Relaxed structures from a DFT study of PH adsorbed on Mo(110)

They can include metastable forms and reference structures, such as a clean host or a free molecule. Learned potentials proposed many of the starting structures, and made any amorphous part.

A slab (HMo64P), relaxed in rev-vdW-DF2 with the first 32 atoms held:
66
Lattice="10.9074 0 0 -3.6358 10.2836 0 0 0 22.5" pbc="T T F"
Mo 0 0 6
Mo 2.727 0 6
Mo 5.454 0 6
Mo 8.181 0 6
Mo -0.909 2.571 6
Mo 1.818 2.571 6
Mo 4.545 2.571 6
Mo 7.272 2.571 6
Mo -1.818 5.142 6
Mo 0.909 5.142 6
Mo 3.636 5.142 6
Mo 6.363 5.142 6
Mo -2.727 7.713 6
Mo 0 7.713 6
Mo 2.727 7.713 6
Mo 5.454 7.713 6
Mo 0.909 1.285 8.226
Mo 3.636 1.285 8.226
Mo 6.363 1.285 8.226
Mo 9.089 1.285 8.226
Mo 0 3.856 8.226
Mo 2.727 3.856 8.226
Mo 5.454 3.856 8.226
Mo 8.181 3.856 8.226
Mo -0.909 6.427 8.226
Mo 1.818 6.427 8.226
Mo 4.545 6.427 8.226
Mo 7.272 6.427 8.226
Mo -1.818 8.998 8.226
Mo 0.909 8.998 8.226
Mo 3.636 8.998 8.226
Mo 6.363 8.998 8.226
Mo 7.245 2.533 10.412
Mo 0.026 7.75 10.412
Mo 0 0 10.459
Mo 2.721 0.011 10.463
Mo 5.454 0 10.456
Mo 1.798 2.585 10.474
Mo 4.533 2.573 10.463
Mo 9.99 2.575 10.477
Mo -1.818 5.142 10.456
Mo 0.902 5.149 10.477
Mo 3.636 5.142 10.459
Mo 6.37 5.135 10.477
Mo -2.718 7.709 10.477
Mo 2.739 7.711 10.463
Mo 5.473 7.699 10.474
Mo 4.551 10.273 10.463
Mo 0.885 1.306 12.605
Mo 3.639 1.283 12.598
Mo 6.356 1.276 12.586
Mo 9.095 1.262 12.602
Mo 8.113 3.761 12.595
Mo 2.699 3.872 12.605
Mo 5.429 3.854 12.602
Mo 1.842 6.43 12.602
Mo 4.572 6.411 12.605
Mo -0.842 6.522 12.594
Mo -1.824 9.022 12.602
Mo 0.916 9.008 12.586
Mo 3.633 9 12.598
Mo 6.387 8.977 12.605
Mo -0.021 3.871 12.7
Mo 7.293 6.412 12.7
P -1.818 5.142 14.29
H -1.817 5.142 15.72

A slab (HMo64P), relaxed in rev-vdW-DF2 with the first 32 atoms held:
66
Lattice="10.9074 0 0 -3.6358 10.2836 0 0 0 22.5" pbc="T T F"
Mo 0 0 6
Mo 2.727 0 6
Mo 5.454 0 6
Mo 8.181 0 6
Mo -0.909 2.571 6
Mo 1.818 2.571 6
Mo 4.545 2.571 6
Mo 7.272 2.571 6
Mo -1.818 5.142 6
Mo 0.909 5.142 6
Mo 3.636 5.142 6
Mo 6.363 5.142 6
Mo -2.727 7.713 6
Mo 0 7.713 6
Mo 2.727 7.713 6
Mo 5.454 7.713 6
Mo 0.909 1.285 8.226
Mo 3.636 1.285 8.226
Mo 6.363 1.285 8.226
Mo 9.089 1.285 8.226
Mo 0 3.856 8.226
Mo 2.727 3.856 8.226
Mo 5.454 3.856 8.226
Mo 8.181 3.856 8.226
Mo -0.909 6.427 8.226
Mo 1.818 6.427 8.226
Mo 4.545 6.427 8.226
Mo 7.272 6.427 8.226
Mo -1.818 8.998 8.226
Mo 0.909 8.998 8.226
Mo 3.636 8.998 8.226
Mo 6.363 8.998 8.226
Mo 9.975 2.557 10.438
Mo 2.732 7.74 10.438
Mo 2.73 0.003 10.459
Mo 5.45 0.005 10.459
Mo 8.179 0.001 10.467
Mo 1.798 2.568 10.471
Mo 4.541 2.573 10.462
Mo 7.266 2.573 10.459
Mo -1.812 5.136 10.472
Mo 0.915 5.138 10.472
Mo 6.361 5.138 10.459
Mo 3.631 5.161 10.471
Mo -2.719 7.707 10.467
Mo 0.008 7.709 10.472
Mo 5.458 7.712 10.47
Mo -3.633 10.28 10.47
Mo 0.915 1.268 12.594
Mo 3.639 1.272 12.616
Mo 6.358 1.289 12.591
Mo 9.095 1.29 12.59
Mo -0.047 3.827 12.633
Mo 5.468 3.858 12.616
Mo 8.164 3.861 12.604
Mo -0.927 6.44 12.636
Mo 4.564 6.428 12.594
Mo 7.296 6.424 12.602
Mo 1.83 6.48 12.634
Mo -1.807 8.977 12.602
Mo 0.899 9.013 12.604
Mo 3.633 8.991 12.59
Mo 6.354 9.005 12.604
Mo 2.788 3.813 12.653
P 1.277 4.88 14.381
H 2.649 3.911 14.511
